Relaxed structures from a DFT study of the reaction O-Sn(NMe2)3* + NH2 → O-Sn(NMe2)2(NMeCH2)* + NH3 (hydrogen abstraction by a radical; following O-H* + Sn(NMe2)4 → O-Sn(NMe2)3* + HNMe2; the grafted Sn is bonded to one O of the surface) on α-cristobalite SiO2(101) with 4.9 single silanols per nm²

They can include metastable forms and reference structures, such as a clean host or a free molecule. Learned potentials proposed many of the starting structures, and made any amorphous part.

A slab (C6H32N3O64Si32Sn, net moment 1 μB), relaxed in r2SCAN+rVV10 with the first 40 atoms held:
138
Lattice="12.8567 0 0 -2.0524 12.6918 0 0 0 27.5" pbc="T T F"
H 7.08 2.814 6
H 3.353 5.987 6
H -0.375 9.16 6
H 8.755 12.333 6
H 1.73 0.184 6.474
H 10.859 3.357 6.474
H 7.132 6.53 6.474
H 3.405 9.703 6.474
O 5.86 1.102 7.332
O 2.133 4.275 7.332
O 11.262 7.448 7.332
O 7.535 10.621 7.332
Si 6.589 2.542 7.355
Si 2.862 5.715 7.355
Si -0.866 8.888 7.355
Si 8.264 12.061 7.355
Si 2.254 0.295 7.843
O 9.267 0.518 7.773
Si 11.383 3.467 7.843
O 5.539 3.691 7.773
Si 7.656 6.64 7.843
O 1.812 6.864 7.773
Si 3.929 9.813 7.843
O 10.941 10.037 7.773
O 0 2.816 7.898
O 9.129 5.989 7.898
O 5.402 9.162 7.898
O 1.675 12.335 7.898
Si 5.232 0.017 8.345
O 2.383 1.84 8.29
Si 1.505 3.19 8.345
O 11.512 5.013 8.29
Si 10.634 6.363 8.345
O 7.785 8.186 8.29
Si 6.907 9.536 8.345
O 4.058 11.358 8.29
O 7.806 2.577 8.414
O 4.078 5.75 8.414
O 0.351 8.923 8.414
O 9.481 12.096 8.414
Si 1.652 8.066 8.846
Si 9.111 1.721 8.854
O 10.406 2.683 8.863
Si 5.374 4.889 8.865
O 6.679 5.845 8.863
O 2.954 9.021 8.864
Si 10.78 11.239 8.852
O -0.774 12.191 8.864
O 5.217 0.642 9.835
O 1.504 3.891 9.783
O 10.654 6.997 9.829
O 6.938 10.163 9.829
O 1.457 7.489 10.341
O 8.976 1.153 10.365
O 5.176 4.338 10.375
O 10.575 10.669 10.352
O 0.112 2.195 11.217
Si 0.85 3.643 11.225
O 9.113 5.387 11.234
Si 4.553 0.47 11.302
Si 9.95 6.774 11.256
O 5.445 8.529 11.256
Si 6.248 9.937 11.261
O 1.706 11.747 11.337
O -0.232 4.81 11.538
O 3.579 1.705 11.626
O 8.964 8.014 11.57
O 5.245 11.163 11.566
Si 9.421 1.406 11.905
Si 5.594 4.533 11.933
Si 1.895 7.723 11.878
Si 11.053 10.89 11.883
O -0.347 10.259 12.144
O 10.903 0.866 12.245
O 7.078 3.943 12.194
O 3.363 7.12 12.174
O 9.47 2.98 12.261
O 2.028 3.762 12.299
O 5.731 6.11 12.3
O 2.012 9.283 12.259
O -1.687 12.454 12.26
O 5.771 0.459 12.385
Si 12.479 1.194 12.401
Si 8.621 4.343 12.38
O 11.083 6.761 12.415
Si 4.91 7.492 12.39
O 7.392 9.957 12.409
Si 1.198 10.674 12.446
Si -0.429 5.905 12.711
Si 8.731 9.11 12.739
Si 5.04 12.287 12.714
O 8.358 0.599 12.825
Si 3.237 2.787 12.824
O 0.823 6.925 12.798
O 9.985 10.127 12.846
O 4.561 3.765 12.903
O 0.001 1.872 13.831
O 8.878 5.04 13.841
O 5.13 8.203 13.854
O 1.401 11.271 13.912
H 0.986 1.975 13.997
O 2.725 2.102 14.147
H 9.797 5.002 14.142
O -0.713 5.156 14.134
H -0.347 4.267 14.229
H 8.701 7.426 14.211
H 6.045 8.187 14.169
O 8.421 8.348 14.15
H 4.981 10.585 14.153
O 4.812 11.536 14.151
H 5.828 1.363 14.532
H -0.48 12.482 14.527
H 0.595 8.763 14.689
H 2.183 7.977 14.894
H 3.611 1.422 15.181
C 1.274 8.314 15.411
C -0.855 12.216 15.509
C 5.628 1.54 15.585
H -1.913 12.363 15.733
H 5.672 2.619 15.761
H 0.794 7.409 15.81
Sn 2.163 11.343 15.759
N 4.292 1.029 15.916
H 6.396 1.047 16.186
N -0.051 11.745 16.368
N 1.543 9.229 16.495
H 3.388 8.274 16.982
C 3.876 1.481 17.242
H 3.998 2.566 17.328
H 2.826 1.246 17.405
C 2.468 8.655 17.447
C -0.525 11.37 17.689
H -0.36 10.301 17.817
H -1.581 11.613 17.822
H 1.984 7.8 17.938
H 4.479 1.008 18.023
H 2.74 9.385 18.212
H 0.067 11.891 18.445

A slab (C6H32N3O64Si32Sn, net moment 1 μB), relaxed in r2SCAN+rVV10 with the first 40 atoms held:
138
Lattice="12.8567 0 0 -2.0524 12.6918 0 0 0 27.5" pbc="T T F"
H 7.08 2.814 6
H 3.353 5.987 6
H -0.375 9.16 6
H 8.755 12.333 6
H 1.73 0.184 6.474
H 10.859 3.357 6.474
H 7.132 6.53 6.474
H 3.405 9.703 6.474
O 5.86 1.102 7.332
O 2.133 4.275 7.332
O 11.262 7.448 7.332
O 7.535 10.621 7.332
Si 6.589 2.542 7.355
Si 2.862 5.715 7.355
Si -0.866 8.888 7.355
Si 8.264 12.061 7.355
Si 2.254 0.294 7.843
O 9.266 0.518 7.774
Si 11.383 3.467 7.843
O 5.539 3.691 7.774
Si 7.656 6.64 7.843
O 1.812 6.864 7.774
Si 3.929 9.813 7.843
O 10.942 10.037 7.774
O 0 2.816 7.898
O 9.129 5.989 7.898
O 5.402 9.162 7.898
O 1.675 12.335 7.898
Si 5.232 0.017 8.345
O 2.383 1.84 8.29
Si 1.505 3.19 8.345
O 11.512 5.013 8.29
Si 10.634 6.363 8.345
O 7.785 8.186 8.29
Si 6.907 9.536 8.345
O 4.058 11.358 8.29
O 7.806 2.577 8.414
O 4.078 5.75 8.414
O 0.351 8.923 8.414
O 9.48 12.096 8.414
Si 10.774 11.238 8.847
Si 9.109 1.72 8.853
O 10.408 2.679 8.863
Si 5.377 4.889 8.854
O 6.679 5.846 8.864
Si 1.652 8.066 8.856
O 2.954 9.02 8.864
O -0.775 12.188 8.867
O 5.243 0.647 9.837
O 1.521 3.848 9.811
O 10.671 7.008 9.822
O 6.922 10.172 9.827
O 5.187 4.293 10.345
O 10.518 10.659 10.331
O 8.955 1.151 10.357
O 1.474 7.507 10.365
O 0.125 2.144 11.243
O 9.207 5.335 11.212
O 1.75 11.667 11.233
Si 4.594 0.389 11.296
Si 0.875 3.581 11.257
Si 9.995 6.75 11.256
O 5.48 8.514 11.261
Si 6.265 9.931 11.277
O -0.167 4.768 11.602
O 8.971 7.949 11.594
O 5.256 11.138 11.625
O 3.586 1.596 11.672
Si 11.049 10.835 11.846
Si 9.427 1.37 11.893
Si 5.669 4.506 11.877
Si 1.934 7.707 11.906
O -0.342 10.183 11.978
O 7.149 3.91 12.121
O 10.9 0.77 12.172
O 5.78 6.076 12.224
O 3.407 7.106 12.173
O 9.54 2.939 12.267
O 2.023 9.265 12.329
Si 1.165 10.64 12.347
O -1.661 12.392 12.253
O 5.757 0.375 12.423
Si 12.461 1.106 12.384
O 2.054 3.64 12.351
Si 8.69 4.305 12.357
O 11.146 6.758 12.394
Si 4.965 7.459 12.384
O 7.44 9.94 12.389
Si -0.387 5.896 12.744
Si 8.75 9.068 12.744
O 8.358 0.604 12.826
Si 3.342 2.755 12.786
O 0.881 6.896 12.838
O 10.028 10.057 12.837
Si 5.065 12.258 12.785
O 4.642 3.724 12.852
O -0.109 1.772 13.847
O 8.905 5.017 13.814
O 1.237 11.384 13.762
O 5.212 8.083 13.865
H 0.83 1.826 14.095
H 6.132 8.245 14.114
O 2.896 2.16 14.215
H 9.811 4.98 14.151
O -0.728 5.176 14.168
H 8.687 7.409 14.242
O 8.421 8.333 14.162
H -0.363 4.296 14.31
O 4.974 11.613 14.259
H 4.38 10.867 14.496
H 3.436 1.537 14.796
H 1.987 8.572 14.924
H -1.19 11.396 14.862
H 6.107 0.739 15.437
H 3.536 8 15.539
C 2.702 8.673 15.742
Sn 1.698 11.401 15.654
N 3.215 10.048 15.808
H 10.853 10.268 15.95
C -1.319 11.121 15.908
H 5.46 2.278 16.032
N 4.092 0.694 16.073
C 5.465 1.194 16.19
H -1.787 11.964 16.432
N -0.038 10.755 16.496
H 2.207 8.362 16.672
H 5.017 9.544 16.733
C 4.164 10.207 16.911
H 4.543 11.229 16.943
H 2.228 0.826 17.061
H 3.2 2.305 17.069
H 5.894 1.001 17.181
C 3.243 1.214 17.152
C -0.028 10.443 17.839
H 3.738 9.949 17.89
H 3.622 0.958 18.148
H 0.885 10.058 18.276
H -0.971 10.307 18.349
